Relaxed point defects in Ag2HgSiTe2Se2 (C2)

Each is one defect in a periodic cell, named by the atoms that it adds and removes. Nearby atoms may have rearranged, and its site needn't be the most stable one. Unless it was free, the lattice is the bulk crystal's, which may come from another functional.

Mn in place of one Si atom (Ag12Hg6MnSe12Si5Te12, charge +3, atomic moments summing to 2.3 μB), relaxed in r2SCAN+rVV10:
48
Lattice="-4.0978 9.0846 -5.4803 4.0978 9.0846 5.4803 5.1808 0 -10.8775" pbc="T T T"
Se 1.647 10.591 -14.472
Ag 2.683 11.986 -12.61
Ag 2.605 5.827 -12.466
Te 0.776 7.792 -11.768
Hg 5.05 9.458 -10.978
Hg 5.194 3.402 -10.855
Te 2.893 10.928 -10.027
Te 2.954 4.79 -9.944
Ag 1.076 8.889 -9.303
Se 5.655 7.581 -8.969
Se -0.966 10.55 -8.951
Se 5.647 13.618 -8.934
Mn 3.887 0.302 -8.158
Si 3.889 6.377 -8.157
Si 3.889 12.376 -8.158
Se 2.131 13.619 -7.382
Se 2.12 7.579 -7.346
Ag 0.038 12.083 -7.14
Ag 0.029 6.037 -7.031
Ag 6.699 8.887 -7.01
Te 4.824 4.789 -6.371
Te -1.908 7.914 -6.325
Te 4.883 10.927 -6.288
Hg 2.582 3.402 -5.461
Hg 2.725 9.456 -5.341
Hg 2.662 15.575 -5.348
Te 0.403 4.848 -4.562
Te 0.478 10.965 -4.635
Te 7 7.79 -4.547
Ag 5.17 5.826 -3.85
Ag -1.418 9.109 -3.873
Ag 5.094 11.986 -3.708
Se 3.155 7.513 -3.411
Se 3.108 13.638 -3.402
Si 1.298 0.335 -2.719
Si 1.299 6.359 -2.718
Si 1.298 12.424 -2.72
Se -0.558 7.512 -2.026
Se -0.511 13.636 -2.035
Se 6.128 10.593 -1.844
Ag 4.017 9.107 -1.563
Te 2.194 4.849 -0.873
Te 2.118 10.965 -0.806
Hg -0.065 15.575 -0.089
Te 4.503 7.912 0.889
Ag 2.564 6.037 1.598
Ag 2.559 12.079 1.699
Se 3.56 10.549 3.513

Mn in place of one Si atom (Ag12Hg6MnSe12Si5Te12, charge +1, atomic moments summing to 2.3 μB), relaxed in r2SCAN+rVV10:
48
Lattice="-4.0978 9.0846 -5.4803 4.0978 9.0846 5.4803 5.1808 0 -10.8775" pbc="T T T"
Se 1.645 10.642 -14.475
Ag 2.602 5.857 -12.455
Ag 2.636 11.912 -12.498
Te 0.748 7.812 -11.767
Hg 5.091 9.488 -10.916
Te 2.949 4.805 -9.95
Te 2.907 10.918 -9.939
Ag 1.048 8.868 -9.28
Se 5.673 7.526 -8.98
Se -0.976 10.562 -8.963
Se 5.666 13.65 -8.949
Mn 3.887 0.333 -8.158
Si 3.888 6.38 -8.158
Si 3.889 12.455 -8.158
Se 2.112 13.65 -7.366
Se 2.104 7.526 -7.335
Ag 0.079 12.013 -7.105
Ag -0.026 5.969 -6.993
Ag 6.729 8.868 -7.035
Te 4.828 4.804 -6.366
Te 4.869 10.917 -6.375
Te -1.903 7.928 -6.334
Hg 2.561 3.452 -5.445
Hg 2.685 9.487 -5.4
Hg 2.66 15.579 -5.316
Te 0.447 10.942 -4.584
Te 0.372 4.855 -4.511
Te 7.027 7.812 -4.549
Ag 5.175 5.857 -3.86
Ag -1.476 9.084 -3.849
Ag 5.142 11.912 -3.817
Se 3.141 7.534 -3.44
Se 3.127 13.605 -3.439
Si 1.297 0.344 -2.719
Si 1.298 6.389 -2.719
Si 1.298 12.447 -2.72
Se -0.545 7.534 -1.998
Se -0.531 13.605 -2
Se 6.13 10.642 -1.839
Ag 4.072 9.083 -1.588
Te 2.224 4.854 -0.928
Te 2.149 10.943 -0.856
Hg -0.065 15.578 -0.121
Hg 0.035 3.451 0.009
Te 4.499 7.927 0.897
Ag 2.619 5.968 1.554
Ag 2.52 12.012 1.664
Se 3.571 10.562 3.525

Mn in place of one Si atom (Ag12Hg6MnSe12Si5Te12, charge -1, atomic moments summing to 3.8 μB), loosely relaxed in r2SCAN+rVV10:
48
Lattice="-4.0978 9.0846 -5.4803 4.0978 9.0846 5.4803 5.1808 0 -10.8775" pbc="T T T"
Se 1.832 10.572 -14.466
Ag 2.691 11.903 -12.459
Ag 2.565 5.853 -12.402
Te 0.815 7.947 -11.775
Hg 5.085 15.74 -10.963
Hg 5.01 9.574 -10.929
Te 2.967 4.787 -9.92
Te 2.835 10.956 -9.872
Ag 1.015 8.814 -9.223
Se 5.644 7.536 -9.022
Se -0.988 10.588 -8.98
Se 5.659 13.698 -8.968
Mn 3.888 0.519 -8.157
Si 3.888 6.376 -8.158
Si 3.889 12.523 -8.158
Se 2.132 7.537 -7.294
Se 2.119 13.698 -7.347
Ag 6.76 8.816 -7.093
Ag 0.112 11.985 -7.09
Ag 0.067 5.874 -7.03
Te -1.855 7.861 -6.456
Te 4.809 4.787 -6.395
Te 4.942 10.958 -6.442
Hg 2.489 3.402 -5.577
Hg 2.767 9.574 -5.387
Hg 2.692 15.74 -5.352
Te 0.46 10.912 -4.562
Te 0.342 4.84 -4.502
Te 6.962 7.948 -4.542
Ag -1.368 8.888 -3.954
Ag 5.213 5.854 -3.913
Ag 5.087 11.903 -3.855
Se 3.125 7.506 -3.487
Se 3.102 13.618 -3.487
Si 1.298 0.373 -2.719
Si 1.298 6.377 -2.72
Si 1.298 12.461 -2.719
Se -0.529 7.506 -1.951
Se -0.505 13.618 -1.951
Se 5.944 10.571 -1.849
Ag 3.961 8.889 -1.484
Te 2.251 4.839 -0.937
Te 2.137 10.914 -0.874
Hg 0.106 3.402 0.139
Te 4.451 7.862 1.017
Ag 2.528 5.872 1.593
Ag 2.485 11.984 1.652
Se 3.584 10.587 3.542

Mn in place of one Si atom (Ag12Hg6MnSe12Si5Te12, charge -3, atomic moments summing to 3.8 μB), relaxed in r2SCAN+rVV10:
48
Lattice="-4.0978 9.0846 -5.4803 4.0978 9.0846 5.4803 5.1808 0 -10.8775" pbc="T T T"
Se 1.854 10.58 -14.389
Ag 2.607 5.795 -12.413
Ag 2.711 11.929 -12.395
Te 0.884 7.903 -11.787
Hg 4.916 9.583 -10.955
Hg 5.048 15.764 -10.941
Te 3.049 4.725 -9.936
Te 2.781 10.976 -9.81
Ag 0.943 8.78 -9.206
Se 5.613 7.542 -9.017
Se -1.02 10.602 -9.014
Se 5.655 13.695 -9
Mn 3.888 0.417 -8.156
Si 3.889 6.323 -8.157
Si 3.888 12.542 -8.158
Se 2.163 7.54 -7.298
Se 2.122 13.695 -7.317
Ag 0.102 5.897 -7.058
Ag 6.831 8.784 -7.108
Ag 0.094 11.979 -7.12
Te -1.858 7.857 -6.469
Te 4.993 10.977 -6.503
Te 4.731 4.727 -6.379
Hg 2.316 3.408 -5.693
Hg 2.859 9.583 -5.362
Hg 2.73 15.764 -5.376
Te 0.508 10.913 -4.581
Te 0.297 4.905 -4.47
Te 6.896 7.905 -4.528
Ag -1.375 8.916 -3.991
Ag 5.171 5.798 -3.903
Ag 5.066 11.931 -3.919
Se 3.14 7.529 -3.467
Se 3.088 13.623 -3.481
Si 1.298 0.372 -2.719
Si 1.298 6.423 -2.719
Si 1.297 12.446 -2.72
Se -0.544 7.528 -1.971
Se -0.493 13.623 -1.959
Se 5.921 10.58 -1.925
Ag 3.967 8.918 -1.445
Te 2.299 4.904 -0.969
Te 2.086 10.916 -0.857
Hg 0.282 3.406 0.254
Te 4.455 7.857 1.031
Ag 2.492 5.898 1.619
Ag 2.504 11.979 1.683
Se 3.617 10.602 3.576

Mn in place of one Si atom (Ag12Hg6MnSe12Si5Te12, charge -2, atomic moments summing to 4.5 μB), loosely relaxed in r2SCAN+rVV10:
48
Lattice="-4.0978 9.0846 -5.4803 4.0978 9.0846 5.4803 5.1808 0 -10.8775" pbc="T T T"
Se 1.85 10.63 -14.461
Ag 2.574 5.82 -12.401
Ag 2.693 11.909 -12.43
Te 0.821 7.88 -11.763
Hg 5 9.62 -10.941
Hg 5.121 15.749 -10.927
Te 3.033 4.747 -9.931
Te 2.824 10.951 -9.856
Ag 0.987 8.802 -9.222
Se 5.631 7.543 -9.021
Se -1.023 10.599 -9.03
Se 5.678 13.655 -8.98
Mn 3.888 0.491 -8.157
Si 3.889 6.354 -8.157
Si 3.888 12.523 -8.158
Se 2.144 7.542 -7.295
Se 2.099 13.654 -7.336
Ag 0.109 5.849 -7.06
Ag 6.79 8.802 -7.094
Ag 0.077 11.911 -7.097
Te -1.821 7.855 -6.481
Te 4.951 10.951 -6.461
Te 4.744 4.744 -6.384
Hg 2.337 3.479 -5.651
Hg 2.776 9.619 -5.377
Hg 2.656 15.747 -5.388
Te 6.955 7.88 -4.552
Te 0.267 4.915 -4.46
Te 0.445 10.9 -4.547
Ag -1.433 8.868 -3.967
Ag 5.201 5.818 -3.914
Ag 5.084 11.911 -3.888
Se 3.134 7.543 -3.505
Se 3.088 13.621 -3.504
Si 1.298 0.376 -2.72
Si 1.298 6.445 -2.718
Si 1.299 12.462 -2.719
Se -0.539 7.545 -1.935
Se 5.926 10.632 -1.855
Se -0.491 13.62 -1.932
Ag 4.03 8.868 -1.476
Te 2.328 4.918 -0.974
Te 2.15 10.901 -0.891
Hg 0.259 3.478 0.215
Te 4.417 7.856 1.04
Ag 2.49 5.854 1.628
Ag 2.513 11.907 1.661
Se 3.621 10.598 3.593

Mn in place of one Si atom (Ag12Hg6MnSe12Si5Te12, atomic moments summing to 3 μB), loosely relaxed in r2SCAN+rVV10:
48
Lattice="-4.0978 9.0846 -5.4803 4.0978 9.0846 5.4803 5.1808 0 -10.8775" pbc="T T T"
Se 1.71 10.597 -14.409
Ag 2.691 11.944 -12.483
Ag 2.591 5.863 -12.416
Te 0.824 7.894 -11.744
Hg 5.066 9.51 -10.921
Hg 5.094 15.645 -10.931
Hg 5.234 3.4 -10.789
Te 2.951 4.795 -9.931
Te 2.881 10.938 -9.915
Ag 1.07 8.863 -9.213
Se 5.657 7.509 -9.017
Se -0.977 10.568 -8.97
Se 5.669 13.671 -8.939
Mn 3.886 0.347 -8.158
Si 3.888 6.364 -8.158
Si 3.889 12.483 -8.158
Se 2.109 13.671 -7.376
Se 2.12 7.51 -7.298
Ag 6.705 8.865 -7.102
Ag 0.081 12.011 -7.102
Ag -0.011 5.935 -7.008
Te 4.826 4.796 -6.385
Te -1.883 7.909 -6.377
Te 4.892 10.939 -6.4
Hg 2.543 3.401 -5.526
Hg 2.71 9.51 -5.394
Hg 2.684 15.646 -5.384
Te 6.951 7.894 -4.574
Te 0.447 10.94 -4.573
Te 0.369 4.831 -4.521
Ag 5.185 5.863 -3.898
Ag -1.426 9.017 -3.887
Ag 5.085 11.944 -3.832
Se 3.103 13.632 -3.471
Se 3.132 7.511 -3.448
Si 1.299 0.357 -2.719
Si 1.298 6.358 -2.719
Si 1.298 12.462 -2.72
Se -0.536 7.51 -1.99
Se -0.507 13.633 -1.966
Se 6.065 10.598 -1.905
Ag 4.022 9.018 -1.55
Te 2.226 4.829 -0.918
Te 2.149 10.941 -0.866
Te 4.479 7.91 0.939
Ag 2.607 5.935 1.569
Ag 2.517 12.01 1.664
Se 3.574 10.567 3.532
